Relaxed structures from a DFT study of the C40 NbSi2(0001) / 3.3 O atoms per nm² / C40 NbSi2(0001) junction

They can include metastable forms and reference structures, such as a clean host or a free molecule. Learned potentials proposed many of the starting structures, and made any amorphous part.

The stack (Nb30O2Si60), relaxed in r2SCAN under constraints:
92
Lattice="8.3041 0 0 -4.1521 7.1916 0 0 0 34" pbc="T T F"
Nb 4.152 0 6.5
Si 6.886 0.059 6.5
Si 5.57 2.338 6.5
Nb 0 2.397 6.5
Si 2.734 2.456 6.5
Si 1.418 4.736 6.5
Nb 4.152 4.794 6.5
Si -1.418 4.853 6.5
Si -2.734 7.133 6.5
Nb 2.076 1.199 8.694
Si 4.912 1.199 8.694
Si 7.544 1.199 8.694
Nb -2.076 3.596 8.694
Si 0.76 3.596 8.694
Si 3.392 3.596 8.694
Si -3.392 5.993 8.694
Si -0.76 5.993 8.694
Nb 2.076 5.993 8.694
Nb 0.006 0.005 10.889
Si 5.567 0.059 10.875
Si 6.902 2.343 10.891
Nb 4.152 2.397 10.893
Si 1.402 2.451 10.891
Si 2.737 4.735 10.875
Nb -0.006 4.789 10.888
Si -2.755 4.855 10.86
Si -1.397 7.13 10.86
Si -1.482 4.844 13.047
Si -2.67 7.142 13.047
Nb 4.165 0.022 13.067
Si 6.875 0.063 13.074
Si 5.583 2.347 13.095
Nb 0 2.397 13.129
Si 2.722 2.447 13.095
Si 1.43 4.732 13.074
Nb 4.139 4.773 13.067
Si -0.479 5.759 15.08
Si 4.632 6.227 15.08
Nb 2.067 1.207 15.303
Si 4.917 1.226 15.306
Si 7.526 1.226 15.337
Nb -2.067 3.587 15.303
Si 0.778 3.568 15.337
Si 3.388 3.568 15.307
Nb 2.076 5.992 15.311
O -3.067 5.422 16.442
O -1.086 6.565 16.44
Si 6.9 2.307 17.541
Si 1.404 2.487 17.541
Nb -0.004 0.011 17.574
Si 5.596 0.048 17.573
Nb 4.152 2.397 17.565
Si 2.707 4.746 17.573
Nb 0.003 4.783 17.574
Si 2.67 0.302 17.8
Si 5.634 4.492 17.801
Nb 0 2.397 19.75
Nb 4.177 0.001 19.812
Si 6.901 0.064 19.785
Si 5.566 2.327 19.805
Si 2.738 2.468 19.805
Si 1.403 4.73 19.785
Nb 4.127 4.794 19.813
Si -1.376 4.902 19.834
Si -2.777 7.084 19.833
Nb 2.069 1.196 21.99
Si 4.91 1.196 22.003
Si 7.557 1.21 21.987
Nb -2.069 3.598 21.99
Si 0.747 3.585 21.987
Si 3.393 3.598 22.003
Si -3.401 5.974 22.019
Si -0.752 6.012 22.019
Nb 2.076 5.993 21.985
Nb 0 0 24.185
Si 5.57 0.059 24.185
Si 6.886 2.338 24.185
Nb 4.152 2.397 24.185
Si 1.418 2.456 24.185
Si 2.734 4.735 24.185
Nb 0 4.794 24.185
Si -2.734 4.853 24.185
Si -1.418 7.133 24.185
Nb 4.152 0 26.379
Si 6.886 0.059 26.379
Si 5.57 2.338 26.379
Nb 0 2.397 26.379
Si 2.734 2.456 26.379
Si 1.418 4.735 26.379
Nb 4.152 4.794 26.379
Si -1.418 4.853 26.379
Si -2.734 7.133 26.379

The stack (Nb30O2Si60), relaxed in r2SCAN under constraints:
92
Lattice="8.3041 0 0 -4.1521 7.1916 0 0 0 34" pbc="T T F"
Nb 4.152 0 6.5
Si 6.886 0.059 6.5
Si 5.57 2.338 6.5
Nb 0 2.397 6.5
Si 2.734 2.456 6.5
Si 1.418 4.736 6.5
Nb 4.152 4.794 6.5
Si -1.418 4.853 6.5
Si -2.734 7.133 6.5
Nb 2.076 1.199 8.694
Si 4.912 1.199 8.694
Si 7.544 1.199 8.694
Nb -2.076 3.596 8.694
Si 0.76 3.596 8.694
Si 3.392 3.596 8.694
Si -3.392 5.993 8.694
Si -0.76 5.993 8.694
Nb 2.076 5.993 8.694
Nb 8.3 0.001 10.887
Si 5.574 0.061 10.868
Si 6.896 2.339 10.884
Nb 4.158 2.393 10.889
Si 1.408 2.456 10.895
Si 2.763 4.73 10.876
Nb 0.001 4.795 10.867
Si -2.762 4.858 10.876
Si -1.424 7.124 10.88
Nb 4.147 0.038 13.045
Si -1.443 4.755 13.023
Si 1.457 4.829 13.005
Si 6.892 0.074 13.112
Si 5.56 2.339 13.106
Nb 0.002 2.394 13.123
Si 2.75 2.438 13.09
Nb 4.152 4.792 13.11
Si -2.76 7.145 13.084
Si -1.082 6.029 14.998
Si 0.988 3.597 15.088
Nb 2.149 1.114 15.304
Si 4.896 1.163 15.346
Nb 6.151 3.576 15.336
Nb 2.097 6.008 15.326
Si 7.533 1.212 15.355
Si 3.414 3.586 15.363
Si 4.828 5.944 15.382
O 0.132 5.092 15.71
O 0.824 3.226 16.745
Si 5.576 0.073 17.616
Si 6.808 2.304 17.627
Nb 4.124 2.383 17.582
Si -2.737 4.836 17.605
Si 2.857 4.833 17.6
Si -1.413 7.077 17.561
Nb 4.138 7.187 17.579
Si 1.514 2.087 17.779
Nb -0.04 4.824 17.784
Si 6.876 0.043 19.825
Si 5.528 2.317 19.827
Si 1.418 4.69 19.846
Nb 4.14 4.786 19.84
Si -2.765 7.117 19.837
Nb -0.014 7.154 19.814
Nb -0.039 2.381 19.856
Si 2.745 2.472 19.866
Si -1.46 4.837 19.876
Nb 2.055 1.185 22.036
Si 4.873 1.171 22.029
Si 7.521 1.192 22.035
Si 0.732 3.574 22.044
Si 3.376 3.597 22.05
Nb 6.186 3.577 22.039
Si -3.427 5.98 22.036
Si -0.779 5.989 22.035
Nb 2.051 5.98 22.03
Si 5.543 0.046 24.226
Si 6.859 2.326 24.226
Si 1.391 2.444 24.226
Nb 4.125 2.385 24.226
Si 2.707 4.723 24.226
Si -2.761 4.841 24.226
Nb -0.027 4.782 24.226
Si -1.445 7.12 24.226
Nb 4.125 7.179 24.226
Si 6.859 0.046 26.419
Si 5.543 2.326 26.419
Nb -0.027 2.385 26.419
Si 2.707 2.444 26.419
Si 1.391 4.723 26.419
Si -1.445 4.841 26.419
Nb 4.125 4.782 26.419
Si -2.761 7.12 26.419
Nb -0.027 7.179 26.419

The stack (Nb30O2Si60), relaxed in r2SCAN under constraints:
92
Lattice="8.3041 0 0 -4.1521 7.1916 0 0 0 34" pbc="T T F"
Nb 4.152 0 6.5
Si 6.886 0.059 6.5
Si 5.57 2.338 6.5
Nb 0 2.397 6.5
Si 2.734 2.456 6.5
Si 1.418 4.736 6.5
Nb 4.152 4.794 6.5
Si -1.418 4.853 6.5
Si -2.734 7.133 6.5
Nb 2.076 1.199 8.694
Si 4.912 1.199 8.694
Si 7.544 1.199 8.694
Nb -2.076 3.596 8.694
Si 0.76 3.596 8.694
Si 3.392 3.596 8.694
Si -3.392 5.993 8.694
Si -0.76 5.993 8.694
Nb 2.076 5.993 8.694
Nb 0.012 0.009 10.881
Si 5.558 0.058 10.884
Si 6.891 2.344 10.883
Nb 4.15 2.394 10.885
Si 1.4 2.454 10.87
Si 2.742 4.731 10.876
Nb -0.001 4.794 10.891
Si -2.741 4.853 10.885
Si -1.399 7.136 10.89
Si 6.898 0.072 13.045
Si 5.575 2.338 13.084
Nb -0.01 2.387 13.081
Si 2.691 2.441 13.056
Si 1.433 4.694 13.076
Si -1.423 4.839 13.096
Nb 4.161 4.803 13.063
Si -2.719 7.14 13.094
Nb 0.015 7.167 13.108
Si 3.641 3.311 15.141
Nb 2.046 6.026 15.134
Nb 2.078 1.199 15.338
Si 7.537 1.175 15.316
Si 0.589 3.521 15.32
Nb 6.214 3.587 15.34
Si -3.349 6.026 15.294
Si -0.799 5.977 15.304
Si 4.934 1.149 15.36
O 2.997 4.478 16.174
O 1.726 6.01 17.208
Si -1.358 2.371 17.539
Nb 0.032 0.04 17.583
Nb 4.164 2.275 17.615
Si 1.391 2.415 17.557
Nb -0.05 4.767 17.593
Si -2.765 4.853 17.565
Si -1.404 7.112 17.576
Si 2.595 4.522 17.832
Si 5.674 0.338 17.923
Si 5.545 2.35 19.837
Nb -0.022 2.378 19.811
Si 2.718 2.416 19.832
Si -1.458 4.84 19.81
Nb 4.129 4.773 19.797
Si -2.756 7.124 19.814
Nb 4.097 0.004 19.877
Si 6.96 0.014 19.897
Si 1.292 4.731 19.916
Nb 2.052 1.174 22.03
Si 4.898 1.182 22.039
Si 7.529 1.206 22.043
Si 0.726 3.55 22.043
Si 3.372 3.586 22.024
Nb 6.207 3.582 22.031
Si -3.423 5.967 22.035
Si -0.788 5.972 22.052
Nb 2.051 5.975 22.052
Si 5.545 0.04 24.226
Si 6.861 2.32 24.226
Si 1.393 2.437 24.226
Nb 4.127 2.379 24.226
Si 2.709 4.717 24.226
Si -2.759 4.835 24.226
Nb -0.025 4.776 24.226
Si -1.443 7.114 24.226
Nb 4.127 7.173 24.226
Si 6.861 0.04 26.419
Si 5.545 2.32 26.419
Nb -0.025 2.379 26.419
Si 2.709 2.437 26.419
Si 1.393 4.717 26.419
Si -1.443 4.835 26.419
Nb 4.127 4.776 26.419
Si -2.759 7.114 26.419
Nb -0.025 7.173 26.419

The stack (Nb30O2Si60), relaxed in r2SCAN under constraints:
92
Lattice="8.3041 0 0 -4.1521 7.1916 0 0 0 34" pbc="T T F"
Nb 4.152 0 6.5
Si 6.886 0.059 6.5
Si 5.57 2.338 6.5
Nb 0 2.397 6.5
Si 2.734 2.456 6.5
Si 1.418 4.736 6.5
Nb 4.152 4.794 6.5
Si -1.418 4.853 6.5
Si -2.734 7.133 6.5
Nb 2.076 1.199 8.694
Si 4.912 1.199 8.694
Si 7.544 1.199 8.694
Nb -2.076 3.596 8.694
Si 0.76 3.596 8.694
Si 3.392 3.596 8.694
Si -3.392 5.993 8.694
Si -0.76 5.993 8.694
Nb 2.076 5.993 8.694
Si 5.559 0.061 10.885
Si 6.899 2.333 10.879
Nb 4.151 2.392 10.875
Si 1.403 2.458 10.879
Si 2.754 4.732 10.882
Si -2.751 4.845 10.891
Nb 0.004 4.799 10.893
Si -1.409 7.135 10.875
Nb 4.138 7.183 10.881
Si 2.695 2.432 13.012
Si -2.753 7.098 13.034
Nb 4.143 0.005 13.084
Si 6.869 0.053 13.093
Nb -0.015 2.4 13.069
Si 5.576 2.411 13.075
Si 1.458 4.784 13.086
Nb 4.142 4.775 13.127
Si -1.42 4.858 13.082
Nb 1.97 1.101 15.176
Si 5.131 1.281 15.183
Si 0.531 3.928 15.156
Si -0.707 1.228 15.341
Si -3.347 6.042 15.326
Nb -1.964 3.668 15.371
Si -0.752 6.134 15.409
Nb 2.058 6.076 15.389
Si 3.716 3.894 15.498
O 3.713 2.133 15.724
O 1.427 2.852 16.105
Nb 0.039 0.031 17.58
Si 5.625 0.165 17.604
Si -1.333 2.393 17.586
Si 2.79 4.826 17.626
Si -2.667 4.936 17.609
Nb 0.043 4.964 17.648
Si 2.725 0.051 17.658
Si 1.585 2.499 17.787
Nb 4.239 2.497 17.795
Si 1.461 0.03 19.845
Nb 4.217 0.087 19.819
Si 6.967 0.14 19.826
Nb 0.072 2.49 19.82
Si 1.475 4.822 19.849
Si -1.352 4.939 19.836
Nb 4.229 4.868 19.828
Si 5.693 2.413 19.873
Si 2.848 2.556 19.937
Si -0.676 1.284 22.039
Si 4.98 1.275 22.048
Nb -1.997 3.685 22.046
Si 0.824 3.679 22.038
Si -3.327 6.071 22.041
Si -0.681 6.087 22.035
Nb 2.148 6.083 22.041
Nb 2.146 1.28 22.055
Si 3.479 3.707 22.059
Si 2.809 0.029 24.234
Nb 0.075 0.088 24.234
Si 5.645 0.147 24.234
Si -1.343 2.426 24.234
Si 1.493 2.544 24.234
Nb 4.227 2.485 24.234
Si 2.809 4.824 24.234
Si -2.659 4.941 24.234
Nb 0.075 4.882 24.234
Si 1.493 0.029 26.428
Nb 4.227 0.088 26.428
Si 6.961 0.147 26.428
Si 5.645 2.426 26.428
Nb 0.075 2.485 26.428
Si 2.809 2.544 26.428
Si 1.493 4.824 26.428
Si -1.343 4.941 26.428
Nb 4.227 4.882 26.428

The stack (Nb30O2Si60), relaxed in r2SCAN under constraints:
92
Lattice="8.3041 0 0 -4.1521 7.1916 0 0 0 34" pbc="T T F"
Nb 4.152 0 6.5
Si 6.886 0.059 6.5
Si 5.57 2.338 6.5
Nb 0 2.397 6.5
Si 2.734 2.456 6.5
Si 1.418 4.736 6.5
Nb 4.152 4.794 6.5
Si -1.418 4.853 6.5
Si -2.734 7.133 6.5
Nb 2.076 1.199 8.694
Si 4.912 1.199 8.694
Si 7.544 1.199 8.694
Nb -2.076 3.596 8.694
Si 0.76 3.596 8.694
Si 3.392 3.596 8.694
Si -3.392 5.993 8.694
Si -0.76 5.993 8.694
Nb 2.076 5.993 8.694
Nb 0.004 0.001 10.882
Si 5.559 0.058 10.883
Si 6.89 2.34 10.867
Nb 4.151 2.394 10.88
Si 1.42 2.46 10.883
Si 2.752 4.728 10.88
Nb -0.006 4.789 10.881
Si -2.756 4.852 10.889
Si -1.415 7.13 10.891
Si 1.415 4.806 13.047
Si 6.908 0.075 13.066
Si 5.567 2.345 13.062
Nb -0.002 2.382 13.051
Si 2.74 2.41 13.09
Si -1.452 4.847 13.067
Nb 4.131 4.791 13.117
Si -2.735 7.162 13.102
Nb -0.003 7.178 13.106
Si 1.04 3.564 15.077
Si 4.919 1.3 15.226
Nb 2.269 6.015 15.209
Si 7.547 1.255 15.344
Nb 6.14 3.577 15.282
Si -3.342 5.995 15.344
Si -0.726 6.093 15.321
Nb 2.046 1.188 15.387
Si 3.455 3.588 15.359
O -0.302 4.412 15.736
O 0.671 6.214 16.588
Si 5.521 0.177 17.648
Nb 4.094 2.333 17.553
Si 6.819 2.318 17.59
Si 1.372 2.417 17.602
Si 2.725 4.641 17.578
Si 5.471 4.808 17.593
Nb 4.031 7.143 17.561
Si -1.611 7.104 17.669
Nb -0.139 4.678 17.828
Si 5.463 2.288 19.813
Nb -0.085 2.367 19.813
Si 2.664 2.389 19.803
Si 1.352 4.687 19.85
Nb 4.067 4.734 19.819
Si -2.864 7.093 19.826
Nb -0.101 7.137 19.827
Si 2.663 7.184 19.831
Si -1.543 4.817 19.885
Nb 1.985 1.144 22.02
Si 4.812 1.139 22.021
Si 7.461 1.156 22.022
Si 0.67 3.538 22.02
Si 3.305 3.545 22.017
Nb 6.128 3.535 22.027
Si -0.845 5.948 22.035
Nb 1.993 5.944 22.024
Si 4.811 5.933 22.024
Si 5.478 0.004 24.212
Nb 4.06 2.342 24.212
Si 6.794 2.284 24.212
Si 1.326 2.401 24.212
Nb -0.092 4.74 24.212
Si 2.642 4.681 24.212
Si 5.478 4.798 24.212
Si -1.51 7.078 24.212
Nb 4.06 7.137 24.212
Si 6.794 0.004 26.406
Nb -0.092 2.342 26.406
Si 5.478 2.284 26.406
Si 2.642 2.401 26.406
Si 1.326 4.681 26.406
Nb 4.06 4.74 26.406
Si -1.51 4.798 26.406
Si -2.827 7.078 26.406
Nb -0.092 7.137 26.406

The stack (Nb30O2Si60), relaxed in r2SCAN under constraints:
92
Lattice="8.3041 0 0 -4.1521 7.1916 0 0 0 34" pbc="T T F"
Nb 4.152 0 6.5
Si 6.886 0.059 6.5
Si 5.57 2.338 6.5
Nb 0 2.397 6.5
Si 2.734 2.456 6.5
Si 1.418 4.736 6.5
Nb 4.152 4.794 6.5
Si -1.418 4.853 6.5
Si -2.734 7.133 6.5
Nb 2.076 1.199 8.694
Si 4.912 1.199 8.694
Si 7.544 1.199 8.694
Nb -2.076 3.596 8.694
Si 0.76 3.596 8.694
Si 3.392 3.596 8.694
Si -3.392 5.993 8.694
Si -0.76 5.993 8.694
Nb 2.076 5.993 8.694
Nb 8.298 0.001 10.889
Si 5.582 0.055 10.868
Si 6.903 2.329 10.874
Nb 4.151 2.392 10.888
Si 1.408 2.462 10.887
Si 2.741 4.737 10.906
Nb 0.01 4.793 10.876
Si -2.774 4.861 10.87
Si -1.416 7.126 10.869
Nb 4.16 0.049 13.017
Si -1.437 4.683 12.97
Si 6.885 0.031 13.117
Nb 0.005 2.36 13.093
Si 5.579 2.361 13.068
Si 2.741 2.476 13.089
Si 1.398 4.77 13.119
Nb 4.149 4.808 13.132
Si -2.751 7.186 13.052
Si -1.122 5.99 14.867
Si 5.034 1.251 15.202
Nb 2.069 1.224 15.273
Si 0.755 3.477 15.341
Si 3.396 3.588 15.334
Nb 6.239 3.554 15.334
Si 7.569 1.161 15.352
Si -3.437 5.952 15.41
Nb 2.042 5.972 15.423
O 0.037 5.885 16.002
O 3.077 0.614 16.953
Nb 4.163 2.302 17.526
Si -2.748 4.76 17.539
Si 6.911 2.303 17.598
Si 1.355 2.435 17.607
Si 2.773 4.666 17.616
Nb 4.165 7.148 17.615
Si 5.723 0.062 17.748
Nb 0.064 4.699 17.675
Si -1.557 6.743 18.085
Si 2.8 2.345 19.832
Si 5.59 2.274 19.833
Nb 4.208 4.707 19.819
Nb 0.016 2.343 19.856
Si -1.334 4.734 19.898
Si 1.481 4.654 19.861
Nb 0.092 7.097 19.933
Si 2.804 7.169 19.882
Si -2.849 7.124 19.98
Si 3.442 3.522 22.043
Nb 2.125 1.13 22.074
Si 4.96 1.134 22.082
Si 7.589 1.14 22.075
Si 0.804 3.508 22.063
Nb 6.27 3.513 22.059
Si -3.36 5.877 22.08
Si -0.72 5.92 22.08
Nb 2.116 5.918 22.06
Nb 4.198 2.32 24.256
Si 6.932 2.261 24.256
Si 1.463 2.378 24.256
Nb 0.045 4.717 24.256
Si 2.78 4.658 24.256
Si -2.689 4.776 24.256
Nb -4.107 7.114 24.256
Si -1.372 7.055 24.256
Si 1.463 7.173 24.256
Nb 0.045 2.32 26.449
Si 5.615 2.261 26.449
Si 2.78 2.378 26.449
Si 1.463 4.658 26.449
Nb 4.198 4.717 26.449
Si -1.372 4.776 26.449
Si -2.689 7.055 26.449
Nb 0.045 7.114 26.449
Si 2.78 7.173 26.449

The stack (Nb30O2Si60), relaxed in r2SCAN under constraints:
92
Lattice="8.3041 0 0 -4.1521 7.1916 0 0 0 34" pbc="T T F"
Nb 4.152 0 6.5
Si 6.886 0.059 6.5
Si 5.57 2.338 6.5
Nb 0 2.397 6.5
Si 2.734 2.456 6.5
Si 1.418 4.736 6.5
Nb 4.152 4.794 6.5
Si -1.418 4.853 6.5
Si -2.734 7.133 6.5
Nb 2.076 1.199 8.694
Si 4.912 1.199 8.694
Si 7.544 1.199 8.694
Nb -2.076 3.596 8.694
Si 0.76 3.596 8.694
Si 3.392 3.596 8.694
Si -3.392 5.993 8.694
Si -0.76 5.993 8.694
Nb 2.076 5.993 8.694
Nb 0.002 0.001 10.889
Si 5.561 0.055 10.89
Si 6.892 2.337 10.88
Nb 4.151 2.394 10.876
Si 1.4 2.454 10.873
Si 2.742 4.736 10.882
Nb 0 4.794 10.893
Si -2.74 4.853 10.884
Si -1.403 7.129 10.883
Si 2.713 2.439 13.035
Si 6.883 0.055 13.08
Si 5.566 2.342 13.076
Nb -0.008 2.392 13.081
Si 1.427 4.719 13.094
Si -1.423 4.845 13.09
Nb 4.155 4.794 13.081
Si -2.72 7.144 13.087
Nb 0.003 7.179 13.094
Si 3.492 3.489 15.199
Nb 2.098 1.219 15.308
Si 4.905 1.193 15.295
Si 7.545 1.2 15.278
Si 0.678 3.587 15.28
Nb 6.223 3.58 15.308
Si -3.338 6.031 15.252
Si -0.75 5.969 15.306
Nb 2.057 6.019 15.262
O 3.124 4.624 16.476
Nb 0.062 0.082 17.403
Si 5.429 0.062 17.448
Si 6.857 2.298 17.537
Si 1.349 2.36 17.515
Si -1.402 7.087 17.532
Nb 4.146 2.33 17.584
Nb -0.029 4.737 17.562
Si -2.664 4.79 17.561
Si 2.46 4.451 17.999
O 3.184 5.919 18.625
Nb -0.032 2.184 19.777
Si 5.551 2.216 19.775
Si 2.717 2.274 19.815
Si -1.424 4.731 19.797
Si -2.718 7.013 19.794
Nb -0.009 7.08 19.768
Si 2.623 7.14 19.819
Nb 4.199 4.54 19.891
Si 1.168 4.556 19.992
Nb 2.068 1.033 22.019
Si 4.897 1.026 22.01
Si 7.539 1.048 22.028
Si 3.379 3.428 22.035
Nb 6.209 3.449 22.006
Nb 2.056 5.831 22.034
Si 4.886 5.841 22.022
Si -0.758 5.855 22.021
Si 0.711 3.372 22.053
Nb 4.136 2.233 24.21
Si 6.87 2.174 24.21
Si 1.402 2.292 24.21
Nb -0.016 4.63 24.21
Si 2.718 4.572 24.21
Si 5.554 4.689 24.21
Si -1.434 6.969 24.21
Nb 4.136 7.027 24.21
Si 1.402 7.086 24.21
Nb -0.016 2.233 26.404
Si 5.554 2.174 26.404
Si 2.718 2.292 26.404
Si 1.402 4.572 26.404
Nb 4.136 4.63 26.404
Si -1.434 4.689 26.404
Si -2.75 6.969 26.404
Nb -0.016 7.027 26.404
Si 2.718 7.086 26.404

The stack (Nb30O2Si60), relaxed in r2SCAN under constraints:
92
Lattice="8.3041 0 0 -4.1521 7.1916 0 0 0 34" pbc="T T F"
Nb 4.152 0 6.5
Si 6.886 0.059 6.5
Si 5.57 2.338 6.5
Nb 0 2.397 6.5
Si 2.734 2.456 6.5
Si 1.418 4.736 6.5
Nb 4.152 4.794 6.5
Si -1.418 4.853 6.5
Si -2.734 7.133 6.5
Nb 2.076 1.199 8.694
Si 4.912 1.199 8.694
Si 7.544 1.199 8.694
Nb -2.076 3.596 8.694
Si 0.76 3.596 8.694
Si 3.392 3.596 8.694
Si -3.392 5.993 8.694
Si -0.76 5.993 8.694
Nb 2.076 5.993 8.694
Nb 0.005 0.005 10.897
Si 5.569 0.057 10.887
Si 6.905 2.336 10.878
Nb 4.154 2.393 10.879
Si 1.388 2.456 10.866
Si 2.739 4.732 10.879
Nb 0.005 4.791 10.883
Si -2.762 4.858 10.856
Si -1.401 7.13 10.879
Si 2.679 2.401 13.015
Si -1.471 4.808 13
Nb 4.171 0.016 13.088
Si 6.884 0.055 13.108
Nb 0.004 2.391 13.105
Si 5.592 2.357 13.073
Si 1.442 4.732 13.103
Nb 4.15 4.807 13.07
Si -2.707 7.125 13.106
Si 3.545 3.384 15.07
Si -0.634 5.805 15.065
Nb 2.088 1.225 15.333
Si 4.964 1.237 15.323
Si 7.544 1.236 15.327
Nb -2.062 3.639 15.328
Si 0.673 3.58 15.341
Si -3.453 6.048 15.296
Nb 2.107 6.018 15.345
O 3.129 4.289 16.452
O -0.964 6.725 16.452
Nb -0.033 0.121 17.581
Si 5.553 0.217 17.587
Si 1.29 2.52 17.572
Nb 4.113 2.543 17.565
Si 6.842 2.451 17.583
Si -2.792 4.907 17.614
Nb -0.047 4.921 17.577
Si 2.556 0.268 17.845
Si 2.551 5.099 17.837
Nb 4.099 0.139 19.82
Si 6.837 0.199 19.837
Nb -0.079 2.536 19.804
Si 5.489 2.469 19.803
Si 2.668 2.609 19.809
Nb 4.084 4.919 19.839
Si -1.487 5.011 19.805
Si 1.275 0.05 19.911
Si 1.266 4.848 19.895
Nb 1.999 1.335 22.026
Si 4.834 1.33 22.022
Si 7.476 1.346 22.032
Nb -2.145 3.729 22.012
Si 0.669 3.702 22.043
Si 3.316 3.731 22.031
Si -0.829 6.14 22.031
Nb 1.998 6.127 22.03
Si -3.478 6.097 22.054
Nb -0.075 0.13 24.216
Si 2.66 0.072 24.216
Si 5.495 0.189 24.216
Nb 4.077 2.527 24.216
Si 6.812 2.469 24.216
Si 1.343 2.586 24.216
Nb -0.075 4.925 24.216
Si 2.66 4.866 24.216
Si -2.809 4.983 24.216
Si 1.343 0.072 26.41
Nb 4.077 0.13 26.41
Si 6.812 0.189 26.41
Nb -0.075 2.527 26.41
Si 5.495 2.469 26.41
Si 2.66 2.586 26.41
Si 1.343 4.866 26.41
Nb 4.077 4.925 26.41
Si -1.493 4.983 26.41

The stack (Nb30O2Si60), relaxed in r2SCAN under constraints:
92
Lattice="8.3041 0 0 -4.1521 7.1916 0 0 0 34" pbc="T T F"
Nb 4.152 0 6.5
Si 6.886 0.059 6.5
Si 5.57 2.338 6.5
Nb 0 2.397 6.5
Si 2.734 2.456 6.5
Si 1.418 4.736 6.5
Nb 4.152 4.794 6.5
Si -1.418 4.853 6.5
Si -2.734 7.133 6.5
Nb 2.076 1.199 8.694
Si 4.912 1.199 8.694
Si 7.544 1.199 8.694
Nb -2.076 3.596 8.694
Si 0.76 3.596 8.694
Si 3.392 3.596 8.694
Si -3.392 5.993 8.694
Si -0.76 5.993 8.694
Nb 2.076 5.993 8.694
Si 5.559 0.062 10.882
Si 6.888 2.337 10.891
Nb 4.151 2.398 10.889
Si 1.406 2.456 10.883
Si 2.739 4.736 10.881
Nb 0.002 4.794 10.887
Si -2.739 4.851 10.877
Si -1.408 7.133 10.876
Nb 4.151 7.19 10.885
Si 6.876 0.034 13.079
Si 5.552 2.339 13.085
Nb -0.015 2.396 13.093
Si 2.733 2.444 13.065
Si 1.422 4.743 13.083
Nb 4.148 4.809 13.069
Si -1.416 4.856 13.065
Si -2.726 7.163 13.065
Nb -0.003 7.182 13.083
Nb -1.979 3.587 15.216
Si 3.26 3.67 15.242
Si -3.372 6.093 15.211
Si 4.907 1.124 15.283
Si 7.563 1.134 15.27
Nb 2.102 1.239 15.303
Si 0.702 3.598 15.316
Si -0.76 5.992 15.298
Nb 2.05 5.971 15.319
O 4.587 3.761 16.402
Si 6.999 2.211 17.421
Si 5.527 0.027 17.548
Nb 3.938 2.165 17.543
Si 1.308 2.455 17.524
Nb -0.157 4.763 17.542
Si -2.785 4.876 17.527
Si -1.512 7.083 17.535
Nb 4.103 7.092 17.523
Si 2.47 4.818 17.647
O 5.033 3.515 18.658
Nb 4.075 0.098 19.766
Si 6.822 0.063 19.758
Si 5.598 2.314 19.831
Nb -0.107 2.417 19.754
Si 2.571 2.47 19.796
Si 1.253 4.773 19.802
Nb 3.996 4.917 19.849
Si -2.837 7.181 19.775
Si -1.434 4.975 19.861
Nb 1.969 1.242 21.99
Si 4.798 1.24 22.009
Si 7.452 1.261 21.99
Si 0.64 3.622 21.994
Si 3.305 3.637 21.991
Nb 6.144 3.65 22.001
Nb 1.982 6.032 21.982
Si 4.808 6.043 22.005
Si -0.831 6.073 22.004
Nb 8.203 0.05 24.181
Si 5.469 0.108 24.181
Nb 4.051 2.447 24.181
Si 6.786 2.388 24.181
Si 1.317 2.506 24.181
Nb -0.101 4.844 24.181
Si 2.633 4.785 24.181
Si 5.469 4.903 24.181
Si -1.519 7.183 24.181
Nb 4.051 0.05 26.375
Si 6.786 0.108 26.375
Nb -0.101 2.447 26.375
Si 5.469 2.388 26.375
Si 2.633 2.506 26.375
Si 1.317 4.785 26.375
Nb 4.051 4.844 26.375
Si -1.519 4.903 26.375
Si -2.835 7.183 26.375

The stack (Nb30O2Si60), relaxed in r2SCAN under constraints:
92
Lattice="8.3041 0 0 -4.1521 7.1916 0 0 0 34" pbc="T T F"
Nb 4.152 0 6.5
Si 6.886 0.059 6.5
Si 5.57 2.338 6.5
Nb 0 2.397 6.5
Si 2.734 2.456 6.5
Si 1.418 4.736 6.5
Nb 4.152 4.794 6.5
Si -1.418 4.853 6.5
Si -2.734 7.133 6.5
Nb 2.076 1.199 8.694
Si 4.912 1.199 8.694
Si 7.544 1.199 8.694
Nb -2.076 3.596 8.694
Si 0.76 3.596 8.694
Si 3.392 3.596 8.694
Si -3.392 5.993 8.694
Si -0.76 5.993 8.694
Nb 2.076 5.993 8.694
Si 5.566 0.058 10.882
Si 6.908 2.339 10.883
Nb 4.161 2.403 10.88
Si 1.412 2.46 10.891
Si 2.737 4.738 10.893
Si -2.743 4.847 10.889
Nb -0.002 4.795 10.887
Si -1.411 7.132 10.864
Nb 4.141 7.186 10.88
Si -2.734 7.091 13.023
Si 6.884 0.033 13.097
Nb 0.022 2.383 13.109
Si 5.565 2.384 13.068
Si 2.752 2.47 13.063
Si -1.416 4.826 13.095
Si 1.412 4.751 13.113
Nb 4.144 4.801 13.095
Nb -0.008 7.171 13.054
Nb 2.007 1.182 15.088
Si 5.14 1.168 15.146
Si 7.589 1.212 15.349
Nb -2.065 3.596 15.346
Si 0.79 3.616 15.336
Si -0.783 5.948 15.275
Si -3.397 5.99 15.31
Si 3.385 3.732 15.364
Nb 2.05 6.031 15.374
O 3.809 1.312 16.115
O 1.761 1.114 17.183
Nb 0.022 4.83 17.542
Si -1.33 2.352 17.571
Si 2.799 4.836 17.58
Si -2.703 4.872 17.564
Nb 4.16 7.17 17.639
Si 5.671 0.077 17.684
Nb 4.292 2.56 17.714
Si 1.576 2.723 17.817
Si -1.472 6.97 17.849
Nb 4.192 0.037 19.847
Si 1.432 4.796 19.836
Nb 4.184 4.813 19.824
Si -1.351 4.863 19.838
Si 6.928 0.089 19.851
Nb 0.029 2.447 19.861
Si 5.633 2.388 19.862
Si 2.838 2.459 19.878
Si -2.775 7.165 19.918
Si 0.806 3.631 22.044
Si -0.72 6.031 22.044
Nb 2.116 6.032 22.045
Si -0.713 1.24 22.058
Nb 2.116 1.235 22.055
Si 4.954 1.231 22.053
Nb -2.031 3.632 22.051
Si 3.436 3.649 22.051
Si -3.364 6 22.058
Nb 0.044 0.036 24.238
Si 5.614 0.095 24.238
Nb 4.196 2.433 24.238
Si 6.93 2.375 24.238
Si 1.461 2.492 24.238
Nb 0.044 4.831 24.238
Si 2.778 4.772 24.238
Si -2.691 4.889 24.238
Si -1.374 7.169 24.238
Nb 4.196 0.036 26.432
Si 6.93 0.095 26.432
Nb 0.044 2.433 26.432
Si 5.614 2.375 26.432
Si 2.778 2.492 26.432
Si 1.461 4.772 26.432
Nb 4.196 4.831 26.432
Si -1.374 4.889 26.432
Si -2.691 7.169 26.432
